Relaxed crystal structures

CsMn3O4 (P-62c), relaxed in r2SCAN+U:
{"group": "P-62c", "cell": {"a": 5.594, "c": 10.756}, "sites": [["Cs", "2c", "1/3", "2/3", 0.25], ["Mn", "2a", 0, 0, 0], ["Mn", "4f", "1/3", "2/3", 0.5745], ["O", "2d", "2/3", "1/3", 0.25], ["O", "6g", 0.3498, 0, 0]]}

Mn7O6Cl2 (P2), relaxed in r2SCAN+U:
{"group": "P2", "cell": {"a": 4.981, "b": 4.679, "c": 10.199, "beta": 91.97}, "sites": [["Mn", "1c", 0.5, 0.59, 0], ["Mn", "2e", 0.9611, 0.4842, 0.2737], ["Mn", "2e", 0.5074, 0.9355, 0.2788], ["Mn", "1b", 0, -0.043, 0.5], ["Mn", "1d", 0.5, 0.4545, 0.5], ["O", "2e", 0.6973, 0.6846, 0.1607], ["O", "2e", 0.2397, 0.7046, 0.3871], ["O", "2e", 0.7445, 0.2074, 0.3882], ["Cl", "2e", 0.2224, 0.1979, 0.1206]]}

Mn9O8Cl2 (P-4m2), relaxed in r2SCAN+U:
{"group": "P-4m2", "cell": {"a": 3.484, "c": 23.596}, "sites": [["Mn", "1a", 0, 0, 0], ["Mn", "2f", 0.5, 0.5, 0.0924], ["Mn", "2e", 0, 0, 0.1848], ["Mn", "2f", 0.5, 0.5, 0.2773], ["Mn", "2e", 0, 0, 0.3691], ["O", "2g", 0, 0.5, 0.0462], ["O", "2g", 0, 0.5, 0.8614], ["O", "2g", 0, 0.5, 0.231], ["O", "2g", 0, 0.5, 0.677], ["Cl", "2g", 0, 0.5, 0.4362]]}

Mn9O8Cl2 (R-3m), relaxed in r2SCAN+U:
{"group": "R-3m", "cell": {"a": 3.226, "c": 79.468}, "sites": [["Mn", "3a", 0, 0, 0], ["Mn", "6c", 0, 0, 0.6979], ["Mn", "6c", 0, 0, 0.3959], ["Mn", "6c", 0, 0, 0.0938], ["Mn", "6c", 0, 0, 0.7918], ["O", "6c", 0, 0, 0.349], ["O", "6c", 0, 0, 0.0469], ["O", "6c", 0, 0, 0.7449], ["O", "6c", 0, 0, 0.4428], ["Cl", "6c", 0, 0, 0.1453]]}

Mn9O8Cl2 (C2/m), relaxed in r2SCAN+U:
{"group": "C2/m", "cell": {"a": 10.395, "b": 3.193, "c": 14.796, "beta": 101.39}, "sites": [["Mn", "2a", 0, 0, 0], ["Mn", "4i", 0.3008, 0, 0.0927], ["Mn", "4i", 0.6021, 0, 0.1826], ["Mn", "4i", 0.9009, 0, 0.2766], ["Mn", "4i", 0.1732, 0, 0.368], ["O", "4i", 0.6511, 0, 0.0471], ["O", "4i", 0.9481, 0, 0.1361], ["O", "4i", 0.2524, 0, 0.2351], ["O", "4i", 0.5486, 0, 0.3148], ["Cl", "4i", 0.8512, 0, 0.4413]]}
